Relaxed structures from a DFT study of the gas-phase silylation TiF4 + SiHCl3 → Ti(SiCl3)F3 + HF

They can include metastable forms and fragments. Learned potentials proposed many of the starting structures.

The products' complex (3 Cl, 4 F, 1 H, 1 Si and 1 Ti atoms, singlet), relaxed in ωB97X-D3(BJ):
10
pbc="F F F"
Ti 1.196 -0.471 -0.437
F 2.318 0.211 0.718
F 1.304 -2.198 -0.183
F -0.647 -1.059 -1.601
F 1.629 0.278 -1.958
Cl -2.537 0.383 0.064
Si -0.639 0.728 0.903
H -1.461 -0.694 -1.243
Cl -0.402 2.749 0.912
Cl -0.761 0.073 2.825
